Relaxed structures from a DFT study of randomly placed Ti atoms on Si sites in TiSi2 (Fddd); 11.9 per 100 lattice sites, or 18% of the Si sites

They can include metastable forms, forms that only their symmetry keeps from distorting, and reference structures, such as a clean host or a free molecule. Many lattices were held, and may come from another functional. Learned potentials proposed many of the starting structures, and made any amorphous part.

A periodic cell (115 Si and 95 Ti atoms), relaxed in PBEsol with the lattice free:
210
Lattice="-4.9227 -12.2221 4.4766 4.5094 4.0982 13.0354 -12.133 8.1511 4.6828" pbc="T T T"
Si -1.415 -3.539 2.238
Si -1.402 -0.79 2.233
Ti -3.753 -2.029 2.324
Si -3.708 0.706 2.308
Ti -0.09 0.028 4.23
Si -2.494 1.471 4.338
Si -2.421 -6.625 4.405
Si -4.902 -10.491 4.526
Ti -4.889 -7.962 4.529
Ti -7.387 -4.14 4.538
Ti -2.52 -3.965 4.538
Si -4.927 -2.723 4.545
Ti -7.236 -1.322 4.532
Si -2.472 -1.261 4.462
Ti -4.843 0.087 4.493
Si -4.788 2.818 4.533
Ti -7.241 4.063 4.457
Si -4.973 -5.325 4.576
Si -7.251 1.374 4.611
Si -9.764 2.846 4.563
Ti -9.623 5.547 4.616
Ti -1.332 0.503 6.503
Ti -6.221 5.928 6.535
Si -1.297 -5.018 6.642
Ti -1.413 -2.263 6.571
Si -6.166 0.395 6.631
Ti 1.177 1.884 6.635
Si -3.861 4.528 6.649
Si -8.596 7.246 6.639
Ti -6.093 -10.241 6.683
Si -3.774 -8.927 6.713
Si -10.95 -7.44 6.741
Ti -3.761 -6.143 6.669
Ti -8.584 -6.009 6.7
Si -6.126 -4.835 6.701
Si -3.753 -3.412 6.702
Si -8.521 -3.323 6.704
Si -3.712 -0.779 6.653
Ti -8.672 1.888 6.713
Ti -3.61 1.951 6.653
Ti -6.113 2.884 6.696
Ti -8.557 -8.767 6.808
Si -6.186 -7.485 6.785
Si -10.999 -4.816 6.754
Ti -6.105 -2.113 6.814
Si -8.532 -0.758 6.803
Si -1.217 3.193 6.776
Si -10.939 3.355 6.8
Si -8.405 4.489 6.812
Ti -11.074 6.023 6.821
Ti -10.856 -2.08 6.856
Si -11.023 0.69 6.866
Ti -13.307 2.006 6.905
Si -0.253 -1.249 8.618
Si -4.932 -6.807 8.837
Si -7.271 -5.383 8.822
Ti -9.811 -4.046 8.849
Ti -0.216 -4.012 8.82
Si -2.518 -2.747 8.842
Ti -7.301 0.084 8.845
Ti -2.622 0.081 8.755
Si -0.279 1.398 8.792
Si -5.077 1.566 8.831
Si 2.135 2.912 8.836
Si -7.27 5.574 8.828
Si -9.741 6.795 8.806
Ti -2.599 -8.241 8.885
Si -9.736 -6.791 8.892
Si -2.514 -5.549 8.866
Si -12.236 -5.364 8.872
Ti -4.952 -4.049 8.861
Si -4.92 -1.233 8.871
Si -2.585 2.783 8.906
Ti -4.913 4.22 8.912
Ti -0.236 4.23 8.922
Si -4.977 -9.481 9.002
Si -7.375 -2.804 8.953
Si -12.185 -2.684 8.981
Si -9.674 -1.227 9.036
Ti -12.17 0.075 9.018
Si -9.708 1.44 8.983
Ti -7.45 3.003 9.015
Ti -9.861 4.203 8.977
Ti -7.304 -8.051 9.082
Ti -14.556 -3.866 9.053
Si -14.514 -1.156 9.129
Si -12.126 2.805 9.089
Si -12.173 5.482 9.088
Si -1.518 -0.84 10.849
Ti -3.852 -2.239 10.896
Ti 0.835 -2.061 10.943
Ti -8.587 -5.145 10.99
Ti -3.798 0.513 11.01
Si 0.97 0.645 11.006
Ti -1.415 2.018 11.041
Si 0.903 3.333 11.029
Si -1.483 4.814 11.01
Ti -8.6 5.862 11.047
Ti -3.869 6.038 11.049
Ti -10.976 7.147 11.022
Ti -3.837 -7.611 11.078
Ti -1.433 -6.251 11.094
Ti -6.163 -6.235 11.067
Si -6.239 -3.507 11.052
Si -6.207 -0.774 11.081
Ti -8.586 0.459 11.137
Si -3.849 3.214 11.074
Si -6.236 4.687 11.069
Si -6.355 7.322 11.082
Si -8.646 8.623 11.12
Si -3.758 -4.891 11.155
Si -10.94 -3.608 11.157
Ti -1.32 -3.529 11.173
Ti -13.461 -2.273 11.249
Ti -8.605 -2.236 11.154
Si -11.053 -0.824 11.183
Ti -11.107 1.812 11.218
Ti -6.258 2.035 11.182
Si -8.773 3.102 11.202
Si -15.882 -3.42 11.263
Ti -13.578 0.431 11.281
Ti -11.087 4.408 11.274
Si -2.806 -1.25 13.058
Ti 2.034 -0.762 13.074
Ti -0.544 0.165 13.096
Ti -2.705 4.238 13.13
Si -7.603 -6.59 13.232
Si -0.41 -5.213 13.237
Ti -5.159 -2.413 13.232
Ti -5.212 0.351 13.215
Si -2.798 1.503 13.219
Si -0.389 2.869 13.211
Ti 1.974 4.282 13.16
Si -5.161 5.567 13.18
Si -0.337 5.566 13.184
Si -2.799 6.868 13.221
Si -7.562 7.035 13.177
Ti -5.152 8.237 13.202
Si -2.812 -6.691 13.318
Si -5.105 -5.192 13.291
Ti -12.393 -4.031 13.311
Ti -7.456 -3.906 13.309
Si -9.933 -2.584 13.259
Si -7.529 -1.132 13.315
Si -7.646 1.5 13.334
Si 2.243 1.756 13.269
Si -5.109 2.958 13.289
Ti -7.597 4.287 13.324
Si -10.033 5.677 13.331
Ti -10.015 8.298 13.311
Ti -7.675 9.764 13.263
Ti -9.91 -5.093 13.358
Ti -2.73 -3.931 13.394
Si -0.265 -2.457 13.387
Si -12.344 -1.233 13.372
Ti -9.934 0.027 13.368
Si -10.067 2.726 13.374
Si -14.746 -2.893 13.529
Si -12.339 1.287 13.506
Si -4.163 -0.688 15.335
Si -1.632 3.5 15.306
Si 1.075 -3.581 15.4
Ti -11.181 -2.296 15.388
Ti 0.744 -1 15.401
Si -1.615 0.767 15.407
Ti -4.013 2.042 15.387
Ti -3.987 4.828 15.408
Ti -6.388 6.079 15.385
Ti -1.561 6.2 15.397
Ti -8.798 7.27 15.412
Si -4.072 7.526 15.406
Si -1.628 -7.406 15.499
Ti -3.981 -6.092 15.482
Si -6.39 -4.784 15.458
Si -1.602 -4.686 15.492
Si -8.821 -3.459 15.463
Si -4.088 -3.346 15.477
Ti -6.515 -2.136 15.54
Ti -1.815 -1.952 15.454
Si -8.802 -0.708 15.53
Ti -6.475 0.65 15.523
Ti -8.856 2.122 15.538
Si -6.324 3.391 15.486
Si -8.812 4.714 15.543
Si -6.505 8.797 15.457
Ti -11.137 0.416 15.735
Si -11.266 3.156 15.66
Ti -8.837 10.173 15.68
Si -13.541 -0.758 15.774
Si -2.844 -5.276 17.603
Ti -5.302 -3.982 17.592
Si -5.356 -1.163 17.574
Si -5.144 1.496 17.636
Si -7.399 2.691 17.572
Si -7.783 5.716 17.617
Si -7.69 -2.729 17.667
Si -2.901 -2.742 17.659
Si -10.199 -1.264 17.66
Ti -5.252 4.258 17.729
Ti -10.148 4.371 17.7
Ti -7.781 0.088 17.76
Si -10.14 1.6 17.848
Ti -7.585 8.381 17.77
Ti -7.63 11.506 17.797
Ti -12.521 0.262 18.026
Ti -8.884 -2.034 19.74
Ti -8.768 3.112 19.771
Si -8.918 0.584 19.892
Si -11.284 -0.87 20.016
Ti -11.368 2.002 20.079

A periodic cell (115 Si and 95 Ti atoms), relaxed in PBEsol with the lattice free:
210
Lattice="-12.0541 -4.0639 0.2242 2.2603 -12.2172 8.6792 -2.669 8.1833 13.1896" pbc="T T T"
Ti -1.316 -3.589 2.137
Ti -6.028 -3.567 2.179
Ti -3.604 -2.128 2.176
Si -0.996 -0.902 2.195
Si -8.365 -4.899 2.284
Ti -10.777 -6.301 2.356
Ti -10.624 -3.675 2.402
Ti -8.379 -2.153 2.396
Si -6.015 -0.903 2.424
Si -0.056 -5.318 4.287
Ti -2.476 -1.16 4.347
Ti -2.454 -4.101 4.39
Si -0.193 -2.631 4.366
Ti -9.704 -8.133 4.524
Si -2.494 -6.78 4.542
Si -4.98 -5.204 4.496
Ti -5.077 -2.521 4.496
Si -7.352 -6.809 4.567
Si -9.84 -5.358 4.55
Ti -7.47 -4.042 4.556
Si -9.782 -2.575 4.593
Si -7.364 -1.287 4.647
Ti -5.005 0.198 4.574
Si -2.497 1.455 4.567
Ti -4.973 -7.981 4.658
Ti -12.094 -3.88 4.682
Si -12.187 -1.22 4.678
Ti -8.622 -11.701 6.505
Si -1.411 0.403 6.539
Si 1.205 -8.98 6.592
Si -1.343 -7.773 6.565
Ti -1.279 -5.262 6.556
Si -3.8 -0.967 6.631
Ti -3.883 1.842 6.621
Ti -10.885 -10.244 6.665
Ti -6.097 -10.17 6.732
Si -3.744 -9.005 6.727
Si -11.07 -7.507 6.671
Ti -3.84 -6.293 6.675
Ti -8.597 -6.115 6.7
Si -6.147 -4.575 6.729
Ti -3.603 -3.629 6.682
Si -8.561 -3.379 6.738
Ti -1.307 -2.11 6.662
Si -6.25 0.784 6.749
Ti -1.344 2.943 6.705
Ti -1.167 -10.255 6.752
Si -8.492 -8.975 6.783
Si -6.214 -7.369 6.755
Si -10.978 -4.828 6.787
Ti -6.207 -1.953 6.776
Si -11.072 0.63 6.794
Ti -10.891 -2.078 6.85
Si -8.527 -0.716 6.862
Si -0.155 -6.554 8.632
Ti -7.272 -13.423 8.735
Ti -2.534 -13.241 8.714
Si -2.758 -5.2 8.747
Ti -0.229 -3.87 8.697
Ti -2.595 0.207 8.713
Ti -0.065 -12.059 8.75
Si -2.595 -10.675 8.827
Si -2.691 -2.567 8.841
Si -5.064 1.421 8.837
Si -2.866 2.852 8.782
Ti -9.839 -14.657 8.877
Ti -4.947 -12.088 8.857
Ti -9.829 -11.952 8.937
Ti -7.39 -10.564 8.94
Si -9.8 -9.361 8.949
Si -5.012 -9.35 8.901
Si -0.089 -9.337 8.893
Ti -2.549 -8.032 8.87
Ti -7.431 -7.907 8.921
Si -9.872 -6.729 8.883
Si -5.01 -6.746 8.921
Si -7.449 -5.202 8.88
Ti -9.887 -3.982 8.929
Si -4.978 -1.228 8.92
Si -9.81 1.384 8.949
Si -7.439 2.86 8.886
Si -12.293 -5.225 8.993
Ti -5.059 -3.947 8.977
Si -12.202 -2.64 8.956
Ti -7.444 -2.484 8.956
Ti -7.416 0.185 8.973
Ti -5.12 4.138 8.983
Si -9.77 -1.24 9.058
Ti -12.079 0.028 9.076
Ti 0.675 -7.614 10.801
Ti -1.544 -6.075 10.827
Ti -1.341 2.217 10.825
Si -1.443 -3.371 10.933
Si -1.507 -0.515 10.912
Si -1.497 -11.699 10.951
Ti 0.886 -10.472 11.041
Ti -3.88 -10.307 11.041
Si -1.514 -9.019 11.034
Si -11.13 -8.91 10.992
Ti -6.283 -6.132 11.049
Si -3.872 -4.771 11.021
Si -8.662 -4.687 11.043
Ti -3.919 0.65 11.009
Si -8.625 3.439 11.042
Si -6.407 -11.71 11.05
Si -6.366 -8.925 11.067
Si -8.732 -7.392 11.06
Si -3.858 -7.449 11.065
Ti -11.125 -6.082 11.09
Si -6.298 -3.371 11.128
Si -11.064 -3.296 11.135
Ti -3.846 -2.093 11.07
Si -6.283 -0.693 11.099
Ti -6.273 2.156 11.058
Si -3.769 3.344 11.121
Si -6.266 4.798 11.09
Ti -3.67 6.059 11.055
Ti -8.669 -13.108 11.185
Ti -8.725 -10.171 11.186
Si -10.951 -0.643 11.229
Si -8.624 0.798 11.187
Ti -10.972 2.143 11.164
Ti -8.655 -1.973 11.257
Si -13.226 0.786 11.319
Ti -0.206 -5.391 13.021
Ti -0.294 -8.184 13.112
Si -2.603 -6.656 13.12
Ti -2.699 -3.933 13.137
Si -0.257 -2.679 13.063
Si -2.681 -1.044 13.128
Ti -2.577 4.443 13.123
Si -5.119 5.71 13.111
Si -5.167 -10.88 13.199
Si -2.723 -9.325 13.226
Ti -9.854 -8.097 13.235
Ti -5.112 -8.111 13.197
Si -7.502 -6.801 13.204
Si -9.915 -5.362 13.209
Si -5.069 -5.385 13.161
Ti -7.516 -4.035 13.23
Si -5.084 -2.741 13.208
Ti -5.097 -0.004 13.243
Si -7.418 1.408 13.249
Ti -2.522 1.738 13.239
Ti -12.113 4.133 13.222
Ti -7.367 4.157 13.176
Si -9.769 5.663 13.24
Si -2.467 7.124 13.204
Si -9.97 -10.897 13.291
Si -7.515 -9.453 13.301
Ti -12.292 -4.017 13.294
Si -9.899 -2.708 13.322
Si -12.237 -1.223 13.273
Si -5.029 2.629 13.309
Si -9.711 2.898 13.305
Ti -7.438 -12.158 13.4
Si -7.42 -1.245 13.354
Ti -9.831 0.041 13.41
Si -12.116 1.416 13.369
Ti -1.561 -7.577 15.336
Ti -8.745 -6.14 15.341
Ti -3.963 -6.104 15.307
Si -1.421 -4.895 15.257
Si -6.33 -4.834 15.316
Ti -1.492 -2.144 15.306
Si -1.512 0.588 15.319
Ti -6.33 -10.188 15.432
Si -8.725 -8.882 15.442
Si -3.951 -8.818 15.409
Si -11.135 -7.531 15.39
Si -6.341 -7.459 15.373
Si -11.137 -4.788 15.373
Si -8.701 -3.407 15.378
Si -3.861 -3.375 15.36
Ti -6.282 -2.207 15.373
Ti -11.128 -1.999 15.449
Si -3.873 -0.757 15.36
Ti -6.388 0.468 15.435
Si -6.37 3.249 15.444
Ti -11.083 -10.235 15.515
Si -13.628 -0.761 15.488
Ti -3.97 1.845 15.537
Ti -8.73 1.934 15.51
Si -8.677 -0.786 15.645
Si -11.082 0.709 15.575
Si -2.387 -5.597 17.318
Ti -9.984 -4.052 17.433
Ti -5.157 -4.042 17.426
Ti -0.284 -3.925 17.413
Si -9.908 -6.787 17.526
Si -5.135 -6.686 17.531
Si -7.593 -5.298 17.45
Si -12.401 -2.652 17.534
Si -9.889 -9.402 17.617
Ti -7.552 -8.039 17.579
Ti -0.031 -6.8 17.623
Si -12.293 -5.304 17.621
Si -2.784 -2.756 17.575
Ti -2.634 0.068 17.606
Ti -7.633 -2.601 17.666
Ti -5.088 -1.21 17.657
Si -10.011 -1.346 17.758
Ti -3.739 -4.902 19.45
Ti -6.439 -6.04 19.609
Si -8.801 -4.604 19.643
Ti -11.154 -6.221 19.665
Si -1.497 -3.432 19.668
Si -11.148 -8.853 19.754
Si -8.727 -7.269 19.787
Si -6.139 -3.448 19.8

A periodic cell (115 Si and 95 Ti atoms), relaxed in PBEsol with the lattice free:
210
Lattice="-12.0474 0.0226 -4.5709 -2.2684 -12.2494 8.8133 -2.2218 8.1042 13.1416" pbc="T T T"
Ti -10.821 -1.983 -2.258
Si -8.438 -0.681 -2.151
Si -11.006 0.745 -2.155
Ti -9.543 -4.056 -0.086
Si -9.589 -1.311 -0.056
Si -4.802 -1.311 -0.054
Ti -2.462 0.014 -0.119
Si -12.048 -2.896 -0.038
Si -7.222 -2.737 -0.041
Ti -7.234 0.007 -0.04
Ti -12.001 -0.191 0.081
Si -9.615 1.307 0.114
Si -13.078 -7.295 1.887
Ti -13.227 -4.629 1.981
Ti -5.983 1.987 2.029
Ti -10.631 -6.179 2.133
Si -8.319 -4.84 2.137
Si -10.821 -3.482 2.095
Si -5.965 -3.307 2.056
Ti -8.42 -2.042 2.107
Ti -13.124 -1.869 2.135
Ti -3.612 -1.943 2.096
Si -5.999 -0.646 2.111
Si -13.24 0.907 2.091
Si -3.6 0.872 2.124
Si -8.371 0.736 2.187
Si -10.735 -0.659 2.258
Ti -1.301 -0.522 2.278
Ti -10.854 2.084 2.265
Ti -9.597 -8.229 4.135
Si -11.958 -6.859 4.131
Si -11.957 -9.552 4.22
Ti -2.407 -4.067 4.213
Ti -7.16 -3.965 4.232
Si -4.797 -2.75 4.154
Si -7.176 -1.319 4.213
Ti -4.569 2.674 4.187
Ti -7.085 -6.732 4.308
Si -9.479 -5.446 4.319
Si -4.748 -5.332 4.277
Ti -11.895 -4.177 4.299
Si -9.564 -2.817 4.297
Ti -4.688 -0.109 4.323
Si -2.271 1.32 4.29
Ti -11.856 3.902 4.289
Si -11.947 -1.653 4.352
Ti -9.487 -0.082 4.438
Ti -11.923 0.82 4.368
Ti -7.103 1.354 4.388
Si -9.474 2.578 4.431
Si -2.383 -1.408 4.499
Ti -7.109 4.111 4.454
Ti -13.063 -6.136 6.227
Si -13.222 -8.83 6.294
Si -10.764 -7.428 6.349
Ti -5.97 -1.955 6.33
Si -10.692 -4.738 6.411
Si -8.346 -3.321 6.414
Ti -3.644 -3.238 6.388
Si -13.066 -0.673 6.447
Ti -13.031 2.14 6.407
Si -10.565 3.506 6.447
Si -13.007 4.846 6.417
Si -8.351 -11.588 6.524
Ti -5.905 -10.264 6.462
Si -3.542 -8.871 6.515
Ti -8.448 -8.834 6.492
Si -6.021 -7.554 6.523
Ti -3.61 -6.188 6.497
Si -5.982 -4.687 6.485
Ti -10.708 -1.964 6.508
Si -3.567 -0.631 6.537
Ti -3.525 2.024 6.484
Si -5.883 3.36 6.535
Ti -10.9 -10.221 6.554
Ti -8.351 -6.047 6.586
Si -13.05 -3.443 6.552
Si -8.252 -0.681 6.604
Si -5.867 0.747 6.565
Si -10.71 0.815 6.647
Ti -8.289 2.065 6.711
Si -1.233 3.543 6.67
Si -8.309 4.841 6.682
Si -14.216 -6.901 8.363
Ti -11.907 -8.293 8.464
Si -14.172 1.31 8.535
Ti -14.177 -9.682 8.627
Si -4.686 -9.548 8.569
Ti -2.28 -8.223 8.646
Ti -11.798 -5.616 8.587
Ti -9.458 -4.17 8.618
Si -14.24 -1.365 8.622
Ti -11.769 2.591 8.627
Ti -14.233 4.089 8.584
Si -14.287 6.796 8.607
Si -7.111 -10.763 8.65
Si -9.538 -9.561 8.724
Ti -7.174 -8.11 8.657
Si -9.549 -6.996 8.692
Si -4.78 -6.872 8.69
Si -2.367 -5.51 8.694
Si -7.071 -5.411 8.685
Ti -4.681 -4.199 8.712
Si -11.825 -2.911 8.663
Ti -7.099 -2.766 8.653
Si -4.758 -1.489 8.671
Si -9.414 -1.417 8.735
Ti -11.846 -0.189 8.729
Si -4.689 1.196 8.697
Ti -2.325 2.319 8.746
Ti -2.301 5.046 8.708
Si -11.816 5.343 8.698
Ti -9.442 6.82 8.748
Si -2.355 -10.974 8.795
Ti -14.212 -4.183 8.775
Si -2.291 -3.024 8.757
Ti -2.383 -0.343 8.767
Ti -7.049 0.024 8.763
Si -9.474 1.24 8.823
Si -7.042 2.732 8.796
Ti -9.414 3.984 8.789
Ti -4.777 3.982 8.822
Si -7.087 5.413 8.815
Ti -5.807 -8.657 10.675
Ti -13.183 -7.356 10.655
Ti -3.54 -10.049 10.832
Si -3.482 -7.358 10.845
Ti -5.841 -5.987 10.843
Si -10.602 -3.422 10.82
Ti -13.015 -2.032 10.808
Si -13.048 0.807 10.818
Si -12.998 3.398 10.767
Ti -10.661 -8.813 10.937
Ti -10.54 -6.076 10.923
Si -8.201 -4.763 10.867
Si -5.762 -3.352 10.893
Ti -8.221 -2.072 10.935
Ti -3.393 -1.959 10.943
Si -10.593 -0.779 10.861
Si -5.849 -0.798 10.903
Si -8.203 0.698 10.911
Si -3.338 0.774 10.911
Ti -5.798 2 10.916
Si -3.338 3.481 10.898
Si -10.634 4.769 10.854
Si -5.844 7.394 10.859
Si -8.249 -7.636 10.965
Si -12.962 -4.811 10.955
Ti -3.369 -4.691 10.99
Ti -10.613 2.041 10.972
Si -8.206 3.337 10.96
Si -5.83 4.793 10.992
Ti -8.225 6.107 11.012
Ti -3.431 6.174 10.955
Si -6.949 -6.95 12.935
Ti -14.184 -0.212 12.926
Ti -14.084 2.512 12.906
Ti -11.733 -4.047 13.021
Si -14.172 -2.906 13.005
Si -6.952 -1.456 13.049
Si -11.78 -1.44 13.019
Ti -9.423 -0.07 12.955
Si -4.56 2.747 13.018
Ti -4.522 -8.208 13.077
Si -9.431 -5.425 13.114
Ti -6.987 -4.231 13.126
Si -4.5 -2.89 13.075
Si -9.317 -2.773 13.095
Ti -4.543 -0.035 13.069
Si -11.776 1.227 13.086
Si -6.995 1.197 13.09
Si -9.407 2.715 13.079
Ti -7.008 4.012 13.097
Si -4.57 5.432 13.135
Ti -11.708 -6.92 13.212
Ti -14.282 -5.563 13.189
Si -4.623 -5.534 13.175
Ti -15.45 -1.942 15.132
Si -12.964 -0.714 15.112
Ti -5.914 -7.384 15.211
Si -10.663 -4.757 15.221
Ti -5.698 -2.132 15.238
Ti -8.107 -0.638 15.239
Si -10.449 0.637 15.166
Ti -8.117 2.095 15.168
Ti -3.423 2.06 15.182
Si -5.771 3.344 15.209
Ti -3.397 -6.069 15.309
Ti -8.274 -6.036 15.349
Si -8.148 -3.324 15.252
Ti -10.538 -2.062 15.272
Si -3.401 -0.756 15.287
Si -5.747 0.662 15.265
Si -3.359 4.822 15.296
Ti -12.954 -6.074 15.375
Si -5.759 -4.781 15.378
Si -15.344 -4.643 15.371
Si -3.352 -3.414 15.432
Ti -12.995 -3.29 15.374
Si -6.961 -2.691 17.4
Si -6.842 -5.61 17.5
Ti -9.248 -4.082 17.472
Si -4.553 -1.378 17.454
Si -9.311 -1.27 17.463
Ti -6.837 0.036 17.531
Si -4.45 1.379 17.464
Ti -4.586 -4.118 17.584
Si -11.688 -2.761 17.595
Ti -14.224 -4.129 17.668
Si -5.722 -3.393 19.726
